Relaxed crystal structures

Cu2ZnSiTeS3 (Cm), relaxed in HSE06:
{"group": "Cm", "cell": {"a": 7.769, "b": 7.591, "c": 6.665, "beta": 124.63}, "sites": [["Cu", "4b", 0, 0.219, 0], ["Zn", "2a", 0.4912, 0, 0.4623], ["Si", "2a", 0.9641, 0, 0.4627], ["Te", "2a", 0.3523, 0, 0.7387], ["S", "2a", 0.861, 0, 0.701], ["S", "4b", 0.3602, 0.27, 0.2292]]}

Si2Te (Cmcm), relaxed in HSE06:
{"group": "Cmcm", "cell": {"a": 3.981, "b": 21.412, "c": 3.825}, "sites": [["Si", "4c", 0, 0.0322, 0.25], ["Si", "4c", 0, 0.593, 0.25], ["Te", "4c", 0, 0.3305, 0.25]]}

TeS2 (R-3m), relaxed in HSE06:
{"group": "R-3m", "cell": {"a": 3.79, "c": 20.056}, "sites": [["Te", "3a", 0, 0, 0], ["S", "6c", 0, 0, 0.2576]]}

Cu2Te (P-3m1), relaxed in HSE06:
{"group": "P-3m1", "cell": {"a": 4.313, "c": 7.87}, "sites": [["Cu", "2c", 0, 0, 0.1732], ["Cu", "2d", "1/3", "2/3", 0.0735], ["Te", "2d", "1/3", "2/3", 0.7378]]}

Cu2Te3 (C2/m), relaxed in HSE06:
{"group": "C2/m", "cell": {"a": 7.774, "b": 3.935, "c": 15.753, "beta": 95.97}, "sites": [["Cu", "4i", 0.0755, 0, 0.1739], ["Cu", "4i", 0.1391, 0, 0.4719], ["Te", "4i", 0.2047, 0, 0.7568], ["Te", "4i", 0.3, 0, 0.0663], ["Te", "4i", 0.4152, 0, 0.3995]]}

Cu3TeS2 (C2/m), relaxed in HSE06:
{"group": "C2/m", "cell": {"a": 20.607, "b": 3.941, "c": 6.069, "beta": 107.98}, "sites": [["Cu", "4i", 0.0509, 0, 0.4229], ["Cu", "4i", 0.2694, 0, 0.8023], ["Cu", "4i", 0.3902, 0, 0.1294], ["Te", "4i", 0.3722, 0, 0.6419], ["S", "4i", 0.057, 0, 0.8115], ["S", "4i", 0.2895, 0, 0.2431]]}

Cu2TeS (P-4m2), relaxed in HSE06:
{"group": "P-4m2", "cell": {"a": 3.807, "c": 5.767}, "sites": [["Cu", "2g", 0, 0.5, 0.2987], ["Te", "1a", 0, 0, 0], ["S", "1c", 0.5, 0.5, 0.5]]}
